Relaxed surfaces of CsBa3F4N5C (P21212)

Miller indices refer to the conventional cell with roughly a = 6.2 Å, b = 6.2 Å, c = 13.5 Å. A slab's termination, or an adsorbate's site, needn't be the most stable one. Unless it was free, the lattice is the bulk crystal's, which may come from another functional.

A (001) slab (12 Ba, 4 C, 4 Cs, 16 F and 20 N atoms), relaxed in r2SCAN+rVV10 with the first 34 atoms held:
56
Lattice="6.1996 0 0 0 6.202 0 0 0 43.7797" pbc="T T F"
N 2.226 2.227 14.999
C 3.1 3.101 15.001
N 3.974 3.975 14.999
C 0 0 15.08
N 5.325 0.874 15.082
N 0.874 5.328 15.082
Ba 3.1 0 16.808
Ba 0 3.101 16.808
F 1.645 1.639 18.312
F 4.541 1.666 18.309
F 1.658 4.536 18.309
F 4.554 4.563 18.312
Ba 3.1 3.101 19.789
Cs 0 0 19.865
N 3.1 0 21.891
N 3.934 0.831 21.891
N 0.834 2.27 21.889
N 0 3.101 21.889
N 5.366 3.932 21.889
N 2.266 5.371 21.891
Cs 3.1 3.101 23.915
Ba 0 0 23.99
F 1.442 1.435 25.47
F 4.745 1.462 25.468
F 1.455 4.74 25.468
F 4.758 4.767 25.47
Ba 3.1 0 26.972
Ba 0 3.101 26.972
N 2.226 2.227 28.698
C 3.1 3.101 28.7
N 3.974 3.975 28.698
C 0 0 28.779
N 5.325 0.874 28.781
N 0.874 5.328 28.781
N 0.159 1.937 8.5
N 0 3.101 8.499
N 6.041 4.265 8.5
Cs 3.1 3.101 9.924
Ba 0 0 10.453
F 4.655 1.524 11.75
F 1.545 4.678 11.75
F 1.524 1.499 11.772
F 4.676 4.703 11.772
Ba 3.1 0 13.286
Ba 0 3.101 13.26
Ba 3.1 0 30.52
Ba 0 3.101 30.494
F 1.555 1.577 32.03
F 4.624 1.602 32.008
F 1.576 4.6 32.008
F 4.645 4.625 32.03
Ba 3.1 3.101 33.327
Cs 0 0 33.855
N 3.1 0 35.281
N 3.258 1.164 35.28
N 2.941 5.038 35.28
